Relaxed point defects in AlAsGa5Sb5 (Pmm2)

Each is one defect in a periodic cell, named by the atoms that it adds and removes. Nearby atoms may have rearranged, and its site needn't be the most stable one. Unless it was free, the lattice is the bulk crystal's, which may come from another functional.

Sb in place of one Al atom (Al7As8Ga40Sb41, charge +2), relaxed in r2SCAN+rVV10:
96
Lattice="-8.5326 0 -12.0586 -8.5326 0 12.0586 -8.5326 12.8052 0" pbc="T T T"
Sb -8.532 -0.001 -11.949
Sb -10.682 4.222 -10.582
Sb -14.915 8.579 -10.582
Ga -10.661 2.072 -9.057
Ga -14.941 10.728 -9.056
Sb -12.799 6.402 -7.573
Sb -12.819 2.059 -7.548
Sb -8.535 2.063 -7.521
Sb -17.067 10.74 -7.521
Sb -12.782 10.744 -7.548
Ga -12.788 4.244 -6.091
Ga -8.533 4.256 -6.07
Ga -17.065 8.547 -6.07
Ga -12.808 8.559 -6.09
Al -12.774 0 -5.875
Al -4.29 -0.001 -5.876
Al -8.532 -0.001 -5.847
Sb -14.935 4.218 -4.557
Sb -10.663 8.586 -4.556
As -10.663 -0.001 -4.525
As -6.401 0 -4.526
Sb -10.668 4.205 -4.544
Sb -6.396 4.206 -4.546
Sb -19.201 8.598 -4.545
Sb -14.929 8.599 -4.545
Ga -14.848 1.989 -3.118
Ga -10.649 1.997 -3.078
Ga -6.417 1.998 -3.079
Ga -14.926 6.408 -3.073
Ga -10.673 6.396 -3.073
Ga -19.181 10.806 -3.078
Ga -14.949 10.807 -3.079
Ga -10.751 10.815 -3.117
Sb -17.065 2.208 -1.656
Sb -8.532 10.595 -1.656
Sb -17.066 6.416 -1.556
Sb -8.533 6.388 -1.556
Sb -12.777 2.067 -1.516
Sb -8.533 2.057 -1.516
Sb -4.29 2.068 -1.517
Sb -12.8 6.402 -1.544
Sb -21.309 10.736 -1.516
Sb -17.065 10.747 -1.516
Sb -12.823 10.736 -1.516
Ga -8.532 4.236 -0.056
Ga -12.784 4.25 -0.059
Ga -4.281 4.251 -0.059
Ga -21.316 8.553 -0.059
Ga -17.065 8.568 -0.056
Ga -12.813 8.553 -0.059
Ga -17.064 4.303 -0.01
Ga -8.532 8.501 -0.011
Al -12.741 -0.001 0.13
Al -4.324 -0.001 0.13
Al -8.532 0 0.157
As -10.651 -0.001 1.511
As -6.413 -0.001 1.511
Sb -14.915 4.222 1.477
Sb -10.661 4.207 1.482
Sb -6.404 4.206 1.482
Sb -19.193 8.597 1.482
Sb -14.936 8.596 1.482
Sb -10.682 8.582 1.477
As -2.249 -0.001 1.613
As -23.349 12.802 1.613
Ga -10.659 2.003 2.951
Ga -6.409 2.003 2.951
Ga -14.941 2.069 3.002
Ga -19.196 6.415 2.966
Ga -14.935 6.414 2.966
Ga -10.663 6.389 2.965
Ga -6.402 6.387 2.967
Ga -10.661 10.731 3.003
Ga -19.191 10.8 2.951
Ga -14.942 10.8 2.951
Sb -12.783 2.058 4.51
Sb -8.534 2.055 4.507
Sb -17.066 6.402 4.491
Sb -12.799 6.402 4.485
Sb -8.533 6.402 4.491
Sb -17.066 10.749 4.508
Sb -12.819 10.745 4.511
Ga -12.808 4.244 5.967
Ga -8.533 4.235 5.962
Ga -17.065 8.569 5.962
Ga -12.788 8.56 5.967
Al -8.533 -0.001 6.181
As -10.678 -0.001 7.499
As -6.388 -0.001 7.499
Sb -10.664 4.218 7.502
Sb -14.934 8.586 7.501
Ga -10.751 1.988 8.941
Ga -14.847 10.816 8.941
Ga -14.926 6.396 8.985
Ga -10.673 6.408 8.985
Sb -12.8 6.402 10.514

One interstitial Ga atom (Al8As8Ga41Sb40, charge +3), loosely relaxed in r2SCAN+rVV10:
97
Lattice="-8.5326 0 -12.0586 -8.5326 0 12.0586 -8.5326 12.8052 0" pbc="T T T"
Al -8.536 0.017 -11.882
Sb -10.684 4.199 -10.629
Sb -14.958 8.649 -10.632
Ga -10.679 2.001 -9.128
Ga -14.955 10.825 -9.096
Sb -12.94 6.394 -7.697
Sb -12.807 2.033 -7.581
Sb -8.555 2.035 -7.578
Sb -17.085 10.75 -7.569
Sb -12.806 10.773 -7.58
Ga -12.855 4.199 -6.1
Ga -8.508 4.199 -6.093
Ga -17.085 8.571 -6.095
Ga -12.832 8.607 -6.088
Ga -10.726 6.444 -6.045
Al -4.28 0.016 -5.866
Al -21.343 12.796 -5.869
Al -17.081 12.797 -5.867
As -6.416 0.005 -4.561
Sb -14.964 4.208 -4.552
Sb -19.212 8.603 -4.564
Sb -14.958 8.609 -4.564
As -19.214 12.782 -4.557
Sb -10.683 4.124 -4.503
Sb -6.398 4.207 -4.548
Sb -10.676 8.739 -4.46
Ga -14.952 1.987 -3.083
Ga -6.407 1.986 -3.079
Ga -14.954 6.415 -3.086
Ga -19.212 10.804 -3.071
Ga -14.95 10.826 -3.083
Ga -10.683 1.881 -3.005
Ga -10.685 6.427 -3
Ga -10.684 10.983 -2.999
Sb -17.08 6.41 -1.571
Sb -12.836 2.037 -1.529
Sb -8.528 2.041 -1.532
Sb -17.075 2.059 -1.542
Sb -4.284 2.056 -1.541
Sb -12.844 6.406 -1.54
Sb -8.528 6.407 -1.537
Sb -21.346 10.761 -1.541
Sb -17.077 10.76 -1.543
Sb -12.838 10.781 -1.525
Sb -8.525 10.785 -1.529
Ga -17.07 4.247 -0.078
Ga -12.813 4.229 -0.06
Ga -8.559 4.226 -0.059
Ga -4.293 4.246 -0.083
Ga -21.348 8.565 -0.078
Ga -17.079 8.569 -0.074
Ga -12.802 8.589 -0.065
Ga -8.568 8.598 -0.071
Al -4.288 0.016 0.178
Al -21.351 12.8 0.176
Al -17.07 12.801 0.174
Sb -6.419 4.181 1.444
Sb -19.216 8.62 1.449
Sb -14.942 8.642 1.439
As -14.942 0.012 1.495
As -10.678 0.009 1.469
As -6.415 0.01 1.495
As -2.147 0.004 1.474
Sb -14.948 4.19 1.454
Sb -10.685 4.212 1.465
Sb -10.683 8.608 1.467
Ga -6.555 6.425 2.828
Ga -10.681 1.996 2.946
Ga -19.217 6.396 2.895
Ga -14.843 6.425 2.858
Ga -10.689 6.41 2.947
Ga -19.211 10.823 2.936
Ga -14.941 1.997 2.965
Ga -6.423 1.994 2.965
Ga -14.941 10.824 2.964
Ga -10.681 10.823 2.95
Sb -16.987 6.398 4.389
Sb -12.808 2.061 4.487
Sb -8.556 2.057 4.489
Sb -12.803 6.405 4.482
Sb -8.571 6.403 4.479
Sb -12.81 10.748 4.488
Sb -17.088 10.773 4.483
Ga -12.81 4.237 5.97
Ga -8.55 4.235 5.967
Ga -17.052 8.609 5.978
Ga -12.805 8.571 5.968
Al -8.548 0.013 6.196
As -6.411 0.004 7.498
As -10.682 0.073 7.503
Sb -10.68 4.24 7.492
Sb -14.93 8.611 7.502
Ga -10.679 2.046 8.988
Ga -14.954 6.412 8.974
Ga -10.686 6.42 8.982
Ga -14.939 10.828 8.98
Sb -12.825 6.408 10.483

Ga in place of one Sb atom (Al8As8Ga41Sb39, charge -2), relaxed in r2SCAN+rVV10:
96
Lattice="-8.5326 0 -12.0586 -8.5326 0 12.0586 -8.5326 12.8052 0" pbc="T T T"
Al -8.513 0.009 -11.894
Sb -10.61 4.2 -10.612
Sb -14.933 8.58 -10.57
Ga -10.638 2.018 -9.092
Ga -14.934 10.809 -9.114
Sb -8.488 2.043 -7.557
Sb -12.79 2.051 -7.552
Sb -12.787 6.391 -7.576
Sb -17.063 10.743 -7.546
Sb -12.805 10.744 -7.547
Ga -12.8 4.233 -6.078
Ga -8.538 4.235 -6.106
Ga -17.069 8.557 -6.086
Ga -12.796 8.556 -6.088
Al -8.538 0.008 -5.868
Al -4.263 0.009 -5.869
Al -21.331 12.799 -5.865
Sb -14.932 4.199 -4.534
Sb -10.658 4.198 -4.545
Sb -6.4 4.198 -4.55
Sb -19.203 8.593 -4.543
Sb -14.932 8.589 -4.545
Sb -10.664 8.592 -4.543
As -19.199 12.793 -4.526
As -14.933 12.797 -4.53
Ga -10.693 1.987 -3.061
Ga -6.402 1.992 -3.064
Ga -10.69 6.395 -3.062
Ga -19.2 10.799 -3.064
Ga -14.933 10.802 -3.067
Ga -10.666 10.799 -3.065
Ga -14.934 1.982 -3.044
Ga -14.934 6.402 -3.044
Sb -17.068 2.086 -1.496
Sb -12.801 2.086 -1.496
Sb -8.543 2.059 -1.518
Sb -4.26 2.059 -1.518
Sb -17.07 6.359 -1.515
Sb -12.799 6.358 -1.513
Sb -8.541 6.387 -1.541
Sb -21.333 10.741 -1.508
Sb -17.066 10.743 -1.508
Sb -12.8 10.742 -1.508
Sb -8.534 10.743 -1.509
Ga -17.04 8.542 -0.06
Ga -12.825 8.542 -0.059
Ga -8.538 8.552 -0.052
Ga -8.557 4.235 -0.028
Ga -4.243 4.235 -0.028
Ga -21.325 8.553 -0.048
Ga -16.865 4.235 0.064
Ga -12.998 4.234 0.066
Al -12.82 0.008 0.164
Al -8.541 0.002 0.169
Al -4.26 0.002 0.169
Sb -10.721 4.199 1.449
As -14.933 0.009 1.522
As -10.677 0.003 1.505
As -6.4 0.002 1.5
As -2.125 0.004 1.506
Ga -14.932 4.187 1.493
Sb -6.4 4.196 1.477
Sb -19.185 8.582 1.487
Sb -14.933 8.554 1.517
Sb -10.678 8.584 1.484
Ga -14.936 2.163 2.824
Ga -14.931 6.206 2.825
Ga -14.935 10.786 2.935
Ga -10.699 2.016 2.967
Ga -6.403 1.997 2.968
Ga -19.169 6.369 2.964
Ga -10.695 6.371 2.963
Ga -6.401 6.384 2.966
Ga -19.2 10.801 2.956
Ga -10.667 10.801 2.955
Sb -12.85 2.043 4.501
Sb -8.548 2.05 4.508
Sb -17.014 6.401 4.469
Sb -12.849 6.401 4.47
Sb -8.546 6.393 4.484
Sb -17.061 10.742 4.511
Sb -12.807 10.743 4.509
Ga -12.795 4.234 5.953
Ga -8.532 4.234 5.981
Ga -17.07 8.542 5.964
Ga -12.794 8.543 5.963
Al -17.067 12.799 6.195
Sb -10.675 4.198 7.514
Sb -14.932 8.593 7.51
As -19.199 12.793 7.532
As -14.933 12.799 7.529
Ga -10.643 1.986 8.997
Ga -14.933 6.391 8.992
Ga -10.646 6.396 8.996
Ga -14.933 10.799 8.99
Sb -12.794 6.39 10.52

Ga in place of one As atom (Al8As7Ga41Sb40, charge -2), relaxed in r2SCAN+rVV10:
96
Lattice="-8.5326 0 -12.0586 -8.5326 0 12.0586 -8.5326 12.8052 0" pbc="T T T"
Al -17.055 12.804 -11.853
Sb -10.654 4.198 -10.568
Sb -14.932 8.597 -10.527
Ga -14.933 10.913 -9.167
Ga -10.639 1.984 -9.079
Sb -12.812 6.39 -7.574
Sb -12.789 2.052 -7.538
Sb -8.498 2.075 -7.533
Sb -17.031 10.727 -7.533
Sb -12.836 10.726 -7.533
Ga -12.799 4.239 -6.076
Ga -8.545 4.245 -6.084
Ga -17.078 8.557 -6.083
Ga -12.787 8.555 -6.085
Al -17.067 12.803 -5.876
Al -12.796 12.804 -5.878
Al -21.329 12.804 -5.849
Sb -14.931 4.198 -4.53
Sb -10.661 4.23 -4.539
Sb -6.399 4.214 -4.549
Sb -19.194 8.571 -4.539
Sb -14.931 8.588 -4.549
Sb -10.671 8.57 -4.541
As -19.191 12.803 -4.525
As -14.932 12.804 -4.524
Ga -10.675 2.014 -3.085
Ga -6.4 2.001 -3.067
Ga -14.932 6.404 -3.059
Ga -19.209 10.786 -3.085
Ga -14.933 10.802 -3.067
Ga -10.66 10.785 -3.086
Ga -14.934 1.99 -3.037
Ga -10.666 6.4 -3.038
Sb -17.095 2.042 -1.52
Sb -12.774 2.041 -1.519
Sb -8.54 2.046 -1.521
Sb -4.261 2.045 -1.52
Sb -17.06 6.402 -1.516
Sb -12.805 6.403 -1.516
Sb -8.528 6.4 -1.515
Sb -21.306 10.762 -1.518
Sb -17.074 10.756 -1.521
Sb -12.793 10.756 -1.52
Sb -8.563 10.759 -1.519
Ga -17.037 4.223 -0.045
Ga -12.827 4.224 -0.046
Ga -8.539 4.226 -0.046
Ga -4.26 4.226 -0.045
Ga -21.36 8.578 -0.045
Ga -17.071 8.575 -0.047
Ga -12.793 8.576 -0.044
Ga -8.505 8.578 -0.044
Al -12.809 -0.001 0.208
Al -17.061 12.803 0.188
Al -12.803 12.803 0.189
Ga -23.465 12.803 1.421
Sb -14.932 4.202 1.531
Sb -10.677 4.199 1.489
Sb -6.401 4.167 1.485
Sb -19.21 8.603 1.489
Sb -14.934 8.634 1.487
Sb -10.654 8.604 1.491
As -19.174 12.804 1.504
As -14.933 12.803 1.507
As -10.69 12.804 1.502
Ga -14.933 1.886 2.892
Ga -14.933 6.423 2.928
Ga -6.401 6.376 2.928
Ga -10.694 1.985 2.98
Ga -6.4 1.981 2.981
Ga -19.198 6.401 2.962
Ga -10.666 6.401 2.962
Ga -19.226 10.817 2.98
Ga -14.933 10.82 2.981
Ga -10.639 10.818 2.98
Sb -12.836 2.076 4.525
Sb -8.544 2.052 4.521
Sb -17.053 6.41 4.486
Sb -12.812 6.411 4.484
Sb -8.521 6.392 4.486
Sb -17.076 10.749 4.522
Sb -12.789 10.75 4.521
Ga -12.787 4.247 5.974
Ga -8.531 4.24 5.984
Ga -17.064 8.562 5.984
Ga -12.799 8.563 5.983
Al -17.067 12.803 6.209
Sb -10.671 4.23 7.517
Sb -14.931 8.604 7.529
As -19.206 12.803 7.534
As -14.932 12.803 7.54
Ga -10.66 2.015 8.973
Ga -14.932 6.398 9
Ga -10.666 6.399 9.02
Ga -14.934 10.812 9.022
Sb -12.804 6.399 10.542
